Relaxed structures from a DFT study of these cases:
- rutile TiO2 with 4 Sc for Ti and 4 Ta for Ti in 8 formula units; lowest arrangement found, stress-free
- anatase TiO2 with 4 Sc for Ti and 4 Ta for Ti in 8 formula units; lowest arrangement found, stress-free
- α-PbO2-type TiO2 with 4 Sc for Ti and 4 Ta for Ti in 8 formula units; lowest arrangement found, stress-free

They can include metastable forms, forms that only their symmetry keeps from distorting, and reference structures, such as a clean host or a free molecule. Many lattices were held, and may come from another functional. Learned potentials proposed many of the starting structures, and made any amorphous part.

A crystal, started in the rutile structure (ScTaO4), relaxed in PBEsol with the lattice free:
{"group": "P-42_1m", "cell": {"a": 4.746, "c": 6.269}, "sites": [["O", "4e", 0.1917, 0.6917, 0.3613], ["O", "4e", 0.2012, 0.7012, 0.889], ["Sc", "2c", 0, 0.5, 0.6243], ["Ta", "2c", 0, 0.5, 0.1312]]}

A crystal, started in the rutile structure (ScTaO4), relaxed in r2SCAN+rVV10 with the lattice free:
{"group": "P-42_1m", "cell": {"a": 4.739, "c": 6.286}, "sites": [["O", "4e", 0.1916, 0.6916, 0.3607], ["O", "4e", 0.2014, 0.7014, 0.8893], ["Sc", "2c", 0, 0.5, 0.6247], ["Ta", "2c", 0, 0.5, 0.1314]]}

A crystal, started in the rutile structure (ScTaO4), relaxed in LDA with the lattice free:
{"group": "P-42_1m", "cell": {"a": 4.709, "c": 6.226}, "sites": [["O", "4e", 0.1923, 0.6923, 0.3622], ["O", "4e", 0.2009, 0.7009, 0.8885], ["Sc", "2c", 0, 0.5, 0.6243], ["Ta", "2c", 0, 0.5, 0.1315]]}

A crystal, started in the columbite structure (ScTaO4), relaxed in PBEsol with the lattice free:
{"group": "P2/c", "cell": {"a": 4.798, "b": 5.673, "c": 5.096, "beta": 91.38}, "sites": [["O", "4g", 0.2346, 0.385, 0.5937], ["O", "4g", 0.282, 0.1068, 0.0656], ["Sc", "2e", 0, 0.3236, 0.25], ["Ta", "2f", 0.5, 0.1776, 0.75]]}

A crystal, started in the columbite structure (ScTaO4), loosely relaxed in r2SCAN+rVV10 with the lattice free:
{"group": "P2/c", "cell": {"a": 4.798, "b": 5.669, "c": 5.1, "beta": 91.42}, "sites": [["O", "4g", 0.2358, 0.3857, 0.5935], ["O", "4g", 0.2815, 0.1058, 0.0643], ["Sc", "2e", 0, 0.3225, 0.25], ["Ta", "2f", 0.5, 0.1782, 0.75]]}

A crystal, started in the columbite structure (ScTaO4), loosely relaxed in LDA with the lattice free:
{"group": "P2/c", "cell": {"a": 4.767, "b": 5.617, "c": 5.055, "beta": 91.29}, "sites": [["O", "4g", 0.2343, 0.3871, 0.5925], ["O", "4g", 0.2813, 0.1058, 0.0657], ["Sc", "2e", 0, 0.3229, 0.25], ["Ta", "2f", 0.5, 0.179, 0.75]]}
